Relaxed structures from a DFT study of Ti(NMe2)4 adsorbed on 4H-SiC(0001), with one H on each top Si atom

They can include metastable forms and reference structures, such as a clean host or a free molecule. Learned potentials proposed many of the starting structures, and made any amorphous part.

A slab (C56H48N4Si48Ti), relaxed in r2SCAN+rVV10 with the first 36 atoms held:
157
Lattice="10.6518 0 0 -5.3259 9.2248 0 0 0 35" pbc="T T F"
H 0 0 5
H 5.326 0 5
H 2.663 1.537 5
H 7.989 1.537 5
H 0 3.075 5
H 5.326 3.075 5
H -2.663 4.612 5
H 2.663 4.612 5
H 0 6.15 5
H 5.326 6.15 5
H -2.663 7.687 5
H 2.663 7.687 5
C 0 0 6.098
C 5.326 0 6.098
C 2.663 1.537 6.098
C 7.989 1.537 6.098
C 0 3.075 6.098
C 5.326 3.075 6.098
C -2.663 4.612 6.098
C 2.663 4.612 6.098
C 0 6.15 6.098
C 5.326 6.15 6.098
C -2.663 7.687 6.098
C 2.663 7.687 6.098
Si 3.551 0 6.729
Si 8.877 0 6.729
Si 0.888 1.537 6.729
Si 6.213 1.537 6.729
Si -1.775 3.075 6.729
Si 3.551 3.075 6.729
Si 0.888 4.612 6.729
Si 6.213 4.612 6.729
Si -1.775 6.15 6.729
Si 3.551 6.15 6.729
Si -4.438 7.687 6.729
Si 0.888 7.687 6.729
C 3.551 0 8.617
C 8.877 0 8.617
C 0.888 1.537 8.617
C 6.214 1.537 8.617
C -1.775 3.075 8.617
C 3.551 3.075 8.617
C 0.888 4.612 8.617
C 6.214 4.612 8.617
C -1.775 6.15 8.617
C 3.551 6.15 8.617
C -4.438 7.687 8.617
C 0.888 7.687 8.617
Si 0 0 9.246
Si 5.326 0 9.246
Si 2.663 1.538 9.246
Si 7.989 1.538 9.246
Si 0.001 3.075 9.246
Si 5.326 3.075 9.246
Si -2.663 4.612 9.246
Si 2.663 4.612 9.246
Si 0 6.15 9.246
Si 5.326 6.15 9.246
Si -2.663 7.687 9.245
Si 2.663 7.687 9.246
C 0 0 11.129
C 5.326 0 11.129
C 2.663 1.538 11.129
C 7.989 1.538 11.129
C 0.001 3.075 11.129
C 5.326 3.075 11.129
C -2.663 4.612 11.13
C 2.663 4.612 11.129
C 0 6.15 11.129
C 5.326 6.15 11.13
C -2.662 7.687 11.129
C 2.663 7.687 11.13
Si 1.776 -0.001 11.761
Si 7.101 0 11.764
Si -0.888 1.538 11.763
Si 4.439 1.537 11.764
Si 1.776 3.075 11.765
Si 7.101 3.075 11.764
Si -0.887 4.612 11.764
Si 4.438 4.612 11.764
Si -3.551 6.15 11.764
Si 1.776 6.149 11.764
Si -0.887 7.687 11.765
Si 4.439 7.688 11.764
C 7.101 0.001 13.656
C -0.888 1.538 13.655
C 4.439 1.537 13.655
C 1.776 3.076 13.659
C 7.101 3.075 13.657
C -0.886 4.613 13.655
C 4.439 4.613 13.655
C -3.55 6.15 13.656
C 1.775 6.149 13.655
C -0.888 7.687 13.658
C 4.439 7.688 13.658
C -3.55 9.223 13.651
Si 0.002 0.002 14.271
Si 5.326 0 14.274
Si 2.663 1.535 14.267
Si 7.989 1.537 14.274
Si 0 3.075 14.273
Si 5.325 3.075 14.274
Si -2.662 4.612 14.271
Si 2.665 4.614 14.278
Si 0.001 6.149 14.274
Si 5.326 6.15 14.273
Si -2.664 7.687 14.273
Si 2.662 7.687 14.271
H 0.013 0.014 15.76
H 5.327 0.001 15.765
H 2.661 1.522 15.756
H 7.99 1.536 15.766
H -0.005 3.075 15.765
H 5.321 3.075 15.764
H -2.654 4.612 15.759
H 2.674 4.622 15.768
H 0.002 6.148 15.766
H 5.322 6.149 15.763
H -2.668 7.69 15.765
H 2.654 7.685 15.76
H 4.292 7.949 17.412
H 2 2.934 17.466
H 4.141 1.706 17.612
H 5.975 4.693 17.564
H 7.318 3.686 18.121
H 7.482 5.456 18.093
H 1.969 7.204 18.122
C 6.782 4.632 18.307
H 5.684 7.27 18.272
C 4.656 7.618 18.395
C 2.152 3.254 18.507
H 1.674 4.23 18.619
C 4.216 2.048 18.655
N 3.555 3.32 18.848
H 5.274 2.121 18.913
N 3.821 6.58 18.949
H 4.677 8.51 19.043
H 1.613 2.538 19.147
C 2.449 7.015 19.095
H 3.767 1.261 19.282
N 6.249 4.702 19.647
H 1.855 6.264 19.622
Ti 4.356 4.87 19.654
H 2.385 7.948 19.677
H 7.808 3.652 20.602
H -2.655 5.411 20.588
C 7.256 4.602 20.671
N 3.791 4.835 21.478
H 3.217 2.825 21.558
H 6.795 4.658 21.657
H 4.227 6.872 21.725
C 3.249 3.706 22.199
C 3.833 6.029 22.296
H 2.229 3.909 22.558
H 2.832 6.303 22.663
H 3.858 3.465 23.083
H 4.473 5.888 23.179

A slab (C56H48N4Si48Ti), relaxed in r2SCAN+rVV10 with the first 36 atoms held:
157
Lattice="10.6518 0 0 -5.3259 9.2248 0 0 0 35" pbc="T T F"
H 0 0 5
H 5.326 0 5
H 2.663 1.537 5
H 7.989 1.537 5
H 0 3.075 5
H 5.326 3.075 5
H -2.663 4.612 5
H 2.663 4.612 5
H 0 6.15 5
H 5.326 6.15 5
H -2.663 7.687 5
H 2.663 7.687 5
C 0 0 6.098
C 5.326 0 6.098
C 2.663 1.537 6.098
C 7.989 1.537 6.098
C 0 3.075 6.098
C 5.326 3.075 6.098
C -2.663 4.612 6.098
C 2.663 4.612 6.098
C 0 6.15 6.098
C 5.326 6.15 6.098
C -2.663 7.687 6.098
C 2.663 7.687 6.098
Si 3.551 0 6.729
Si 8.877 0 6.729
Si 0.888 1.537 6.729
Si 6.213 1.537 6.729
Si -1.775 3.075 6.729
Si 3.551 3.075 6.729
Si 0.888 4.612 6.729
Si 6.213 4.612 6.729
Si -1.775 6.15 6.729
Si 3.551 6.15 6.729
Si -4.438 7.687 6.729
Si 0.888 7.687 6.729
C 3.551 0 8.617
C 8.877 0 8.617
C 0.888 1.537 8.617
C 6.214 1.537 8.617
C -1.775 3.075 8.617
C 3.551 3.075 8.617
C 0.888 4.612 8.617
C 6.213 4.612 8.617
C -1.775 6.15 8.617
C 3.551 6.15 8.617
C -4.438 7.687 8.617
C 0.888 7.687 8.617
Si 0.001 -0.001 9.246
Si 5.326 0 9.246
Si 2.663 1.537 9.246
Si 7.989 1.537 9.246
Si 0 3.075 9.245
Si 5.326 3.075 9.246
Si -2.663 4.612 9.245
Si 2.663 4.612 9.246
Si 0 6.15 9.245
Si 5.326 6.149 9.246
Si -2.663 7.687 9.246
Si 2.663 7.687 9.246
C 0.001 -0.001 11.13
C 5.326 0 11.129
C 2.663 1.537 11.129
C 7.989 1.537 11.13
C 0 3.075 11.128
C 5.326 3.075 11.13
C -2.663 4.612 11.129
C 2.663 4.612 11.13
C 0 6.15 11.128
C 5.325 6.149 11.13
C -2.663 7.687 11.13
C 2.663 7.687 11.13
Si 1.776 0 11.766
Si 7.101 -0.001 11.764
Si -0.887 1.537 11.762
Si 4.439 1.537 11.764
Si 1.775 3.074 11.763
Si 7.101 3.075 11.765
Si -0.887 4.613 11.762
Si 4.438 4.612 11.765
Si -3.551 6.149 11.763
Si 1.775 6.15 11.764
Si -0.887 7.687 11.764
Si 4.439 7.687 11.765
C 1.777 0 13.66
C -0.886 1.536 13.653
C 4.439 1.538 13.654
C 1.774 3.074 13.654
C 7.102 3.074 13.659
C -0.887 4.613 13.653
C 4.438 4.611 13.659
C 7.1 6.149 13.653
C 1.775 6.15 13.655
C -0.887 7.687 13.656
C 4.438 7.687 13.659
C 1.774 9.223 13.657
Si 0.001 0.001 14.274
Si 5.324 0.001 14.275
Si 2.665 1.54 14.276
Si 7.991 1.535 14.269
Si -0.002 3.076 14.269
Si 5.326 3.072 14.278
Si -2.662 4.614 14.271
Si 2.66 4.611 14.271
Si 0 6.149 14.272
Si 5.326 6.149 14.273
Si -2.663 7.684 14.271
Si 2.663 7.686 14.274
H -0.001 0.003 15.766
H 5.317 0.003 15.766
H 8.002 1.526 15.758
H 2.679 1.556 15.765
H -0.01 3.081 15.759
H 5.323 3.063 15.769
H -2.657 4.624 15.761
H 2.647 4.608 15.76
H 0.001 6.148 15.764
H 5.331 6.149 15.765
H -2.662 7.672 15.761
H 2.662 7.685 15.766
H 7.349 2.955 17.401
H -2.945 9.215 17.5
H 1.087 2.056 17.571
H 4.104 4.252 17.637
H 6.799 0.494 17.736
H 2.931 5.43 18.241
H 4.672 5.774 18.336
C 7.011 3.12 18.434
C 3.916 4.979 18.438
C 2.726 0.204 18.522
H 6.597 4.128 18.495
C 1.462 2.226 18.592
H -1.61 8.98 18.634
C 6.561 0.793 18.768
N 2.76 1.624 18.786
N 6.034 2.137 18.84
H 1.503 3.303 18.765
H 7.908 3.084 19.073
H 5.846 0.07 19.169
H -3.286 8.907 19.21
H 0.712 1.801 19.28
H 7.488 0.697 19.357
Ti 4.292 2.473 19.589
N 3.974 4.339 19.733
C 3.741 5.24 20.831
H 2.746 5.707 20.766
H 4.479 6.056 20.847
N 4.351 1.769 21.366
H 2.314 1.289 21.466
H 6.413 2.078 21.587
H 3.805 4.701 21.776
C 3.215 1.226 22.078
C 5.566 1.678 22.146
H 3.375 0.17 22.348
H 5.794 0.635 22.417
H 3.031 1.771 23.015
H 5.482 2.243 23.086

A slab (C56H48N4Si48Ti), relaxed in r2SCAN+rVV10 with the first 36 atoms held:
157
Lattice="10.6518 0 0 -5.3259 9.2248 0 0 0 35" pbc="T T F"
H 0 0 5
H 5.326 0 5
H 2.663 1.537 5
H 7.989 1.537 5
H 0 3.075 5
H 5.326 3.075 5
H -2.663 4.612 5
H 2.663 4.612 5
H 0 6.15 5
H 5.326 6.15 5
H -2.663 7.687 5
H 2.663 7.687 5
C 0 0 6.098
C 5.326 0 6.098
C 2.663 1.537 6.098
C 7.989 1.537 6.098
C 0 3.075 6.098
C 5.326 3.075 6.098
C -2.663 4.612 6.098
C 2.663 4.612 6.098
C 0 6.15 6.098
C 5.326 6.15 6.098
C -2.663 7.687 6.098
C 2.663 7.687 6.098
Si 3.551 0 6.729
Si 8.877 0 6.729
Si 0.888 1.537 6.729
Si 6.213 1.537 6.729
Si -1.775 3.075 6.729
Si 3.551 3.075 6.729
Si 0.888 4.612 6.729
Si 6.213 4.612 6.729
Si -1.775 6.15 6.729
Si 3.551 6.15 6.729
Si -4.438 7.687 6.729
Si 0.888 7.687 6.729
C 3.551 0 8.617
C 8.877 0 8.617
C 0.888 1.537 8.617
C 6.214 1.537 8.617
C -1.775 3.075 8.617
C 3.551 3.075 8.617
C 0.888 4.612 8.617
C 6.213 4.612 8.617
C -1.775 6.15 8.617
C 3.551 6.15 8.617
C -4.438 7.687 8.617
C 0.888 7.687 8.617
Si 0 0 9.246
Si 5.326 0 9.246
Si 2.663 1.537 9.246
Si 7.989 1.538 9.246
Si 0 3.074 9.246
Si 5.326 3.075 9.246
Si -2.663 4.612 9.245
Si 2.663 4.612 9.246
Si 0 6.15 9.246
Si 5.326 6.149 9.246
Si -2.663 7.687 9.246
Si 2.663 7.687 9.246
C 0 0 11.129
C 5.326 0 11.129
C 2.663 1.538 11.13
C 7.989 1.538 11.129
C 0 3.074 11.129
C 5.326 3.075 11.13
C -2.663 4.612 11.129
C 2.663 4.612 11.13
C 0 6.15 11.129
C 5.326 6.149 11.129
C -2.663 7.688 11.129
C 2.663 7.687 11.129
Si 1.775 0 11.764
Si 7.101 0 11.763
Si -0.888 1.537 11.765
Si 4.439 1.537 11.765
Si 1.775 3.075 11.764
Si 7.101 3.075 11.764
Si -0.887 4.612 11.761
Si 4.438 4.612 11.765
Si 1.775 6.15 11.764
Si -3.551 6.151 11.762
Si -0.888 7.687 11.764
Si 4.439 7.687 11.763
C 1.775 0 13.656
C 7.102 0 13.654
C -0.888 1.537 13.658
C 4.439 1.537 13.658
C 1.775 3.076 13.656
C 7.102 3.075 13.657
C -0.887 4.611 13.652
C 4.438 4.612 13.658
C 1.775 6.15 13.658
C -3.551 6.152 13.654
C -0.888 7.687 13.656
C 4.439 7.687 13.655
Si 0 0 14.274
Si 2.662 1.538 14.271
Si 7.988 1.536 14.278
Si 0 3.075 14.272
Si 5.327 3.075 14.275
Si -2.662 4.614 14.267
Si 2.663 4.612 14.275
Si -0.002 6.147 14.271
Si 5.326 6.15 14.273
Si -2.663 7.688 14.273
Si 2.664 7.689 14.27
Si 0.002 9.223 14.273
H 2.654 1.539 15.76
H 7.979 1.529 15.769
H 0 3.078 15.764
H 5.329 3.075 15.766
H -2.659 4.627 15.755
H 2.663 4.612 15.767
H -0.011 6.137 15.76
H 5.326 6.152 15.764
H -2.662 7.687 15.765
H 2.672 7.694 15.759
H 0.009 9.22 15.763
H 5.325 9.223 15.766
H 1.107 7.371 17.438
H 8.609 3.273 17.501
H 4.654 1.418 17.566
H 6.43 4.441 17.613
H 3.183 0.584 18.089
H 3.275 2.358 18.149
H 3.407 8.193 18.107
C 3.85 1.432 18.313
H -0.3 8.046 18.277
C 0.734 7.721 18.412
C 8.447 2.954 18.54
H 8.959 1.997 18.669
C 6.34 4.087 18.652
N 7.041 2.839 18.853
H 5.279 3.975 18.881
N 1.548 8.789 18.939
H 0.729 6.846 19.083
C 2.931 8.389 19.08
H -1.706 3.693 19.188
H 6.744 4.885 19.296
Ti 6.29 1.258 19.647
N 4.393 1.361 19.65
H 3.512 9.164 19.588
H 3.021 7.469 19.679
H 2.679 0.567 20.587
H 2.798 2.332 20.63
C 3.388 1.404 20.68
N 6.867 1.301 21.468
H 7.371 3.33 21.555
H 3.856 1.349 21.663
H 1.18 8.472 21.706
C 7.377 2.443 22.19
C 6.876 0.101 22.277
H 8.408 2.274 22.537
H 2.565 9.085 22.632
H 6.77 2.657 23.083
H 6.242 0.213 23.169

A slab (C56H48N4Si48Ti), relaxed in r2SCAN+rVV10 with the first 36 atoms held:
157
Lattice="10.6518 0 0 -5.3259 9.2248 0 0 0 35" pbc="T T F"
H 0 0 5
H 5.326 0 5
H 2.663 1.537 5
H 7.989 1.537 5
H 0 3.075 5
H 5.326 3.075 5
H -2.663 4.612 5
H 2.663 4.612 5
H 0 6.15 5
H 5.326 6.15 5
H -2.663 7.687 5
H 2.663 7.687 5
C 0 0 6.098
C 5.326 0 6.098
C 2.663 1.537 6.098
C 7.989 1.537 6.098
C 0 3.075 6.098
C 5.326 3.075 6.098
C -2.663 4.612 6.098
C 2.663 4.612 6.098
C 0 6.15 6.098
C 5.326 6.15 6.098
C -2.663 7.687 6.098
C 2.663 7.687 6.098
Si 3.551 0 6.729
Si 8.877 0 6.729
Si 0.888 1.537 6.729
Si 6.213 1.537 6.729
Si -1.775 3.075 6.729
Si 3.551 3.075 6.729
Si 0.888 4.612 6.729
Si 6.213 4.612 6.729
Si -1.775 6.15 6.729
Si 3.551 6.15 6.729
Si -4.438 7.687 6.729
Si 0.888 7.687 6.729
C 3.551 0 8.617
C 8.877 0 8.617
C 0.888 1.537 8.617
C 6.213 1.537 8.617
C -1.775 3.075 8.617
C 3.551 3.075 8.617
C 0.888 4.612 8.617
C 6.214 4.612 8.617
C -1.775 6.15 8.617
C 3.551 6.15 8.617
C -4.438 7.687 8.617
C 0.888 7.687 8.617
Si 0 0 9.246
Si 5.326 0 9.246
Si 2.663 1.537 9.246
Si 7.989 1.538 9.245
Si 0 3.075 9.246
Si 5.326 3.075 9.247
Si -2.663 4.612 9.246
Si 2.663 4.612 9.246
Si 0 6.15 9.246
Si 5.326 6.149 9.246
Si -2.663 7.688 9.246
Si 2.663 7.687 9.246
C 0 -0.001 11.129
C 5.326 0 11.129
C 2.663 1.537 11.13
C 7.989 1.538 11.128
C 0 3.075 11.129
C 5.326 3.075 11.13
C -2.663 4.612 11.129
C 2.663 4.613 11.129
C 0 6.15 11.13
C 5.326 6.149 11.129
C -2.663 7.688 11.129
C 2.663 7.687 11.129
Si 1.775 0 11.765
Si 7.101 0 11.762
Si -0.888 1.537 11.762
Si 4.438 1.537 11.766
Si 1.776 3.075 11.763
Si 7.101 3.075 11.765
Si -0.888 4.612 11.764
Si 4.438 4.612 11.765
Si -3.55 6.15 11.763
Si 1.776 6.149 11.764
Si -0.888 7.687 11.764
Si 4.438 7.687 11.763
C 1.775 0.001 13.659
C 7.102 0.001 13.653
C 4.438 1.537 13.659
C 9.763 1.536 13.652
C 1.775 3.076 13.654
C 7.101 3.075 13.658
C -0.888 4.612 13.657
C 4.439 4.612 13.658
C 1.776 6.15 13.657
C -3.548 6.15 13.655
C -0.887 7.687 13.657
C 4.438 7.686 13.654
Si 5.328 -0.001 14.271
Si 2.661 1.541 14.276
Si 7.989 1.537 14.272
Si 0 3.072 14.269
Si 5.325 3.074 14.277
Si -2.663 4.612 14.274
Si 2.663 4.612 14.276
Si 0 6.149 14.273
Si 5.328 6.15 14.269
Si -2.663 7.688 14.274
Si 2.662 7.689 14.271
Si 5.323 9.224 14.271
H 7.991 1.536 15.763
H 2.656 1.559 15.766
H -0.004 3.059 15.757
H 5.323 3.072 15.768
H -2.664 4.614 15.766
H 2.665 4.606 15.768
H 0.001 6.15 15.764
H 5.341 6.154 15.758
H -2.663 7.686 15.766
H 2.658 7.697 15.76
H 0.013 9.219 15.761
H 5.312 9.221 15.761
H 3.759 6.311 17.429
H 3.875 0.568 17.512
H 1.441 0.443 17.56
H 1.017 4.115 17.639
H 5.591 4.603 17.821
H -0.604 3.69 18.204
H -0.039 5.372 18.298
C 0.272 4.322 18.419
C 3.847 0.965 18.538
C 3.407 6.11 18.451
H 2.324 6.248 18.466
C 1.465 0.841 18.586
H 4.719 1.612 18.661
H 0.541 1.397 18.757
N 2.621 1.682 18.799
C 5.193 4.568 18.847
N 3.763 4.78 18.886
H 3.856 6.88 19.1
H 3.967 0.107 19.219
H 5.457 3.597 19.276
H -3.858 9.195 19.262
H 5.726 5.337 19.43
Ti 2.606 3.427 19.617
N 0.823 4.065 19.73
H -1.001 3.697 20.72
C -0.1 4.323 20.805
H -0.434 5.371 20.807
N 3.213 3.128 21.405
H 2.648 1.113 21.493
H 3.932 5.083 21.642
H 0.375 4.112 21.763
C 3.119 1.873 22.117
C 3.861 4.149 22.2
H 4.113 1.505 22.416
H 4.878 3.846 22.495
H 2.526 1.977 23.038
H 3.304 4.347 23.128
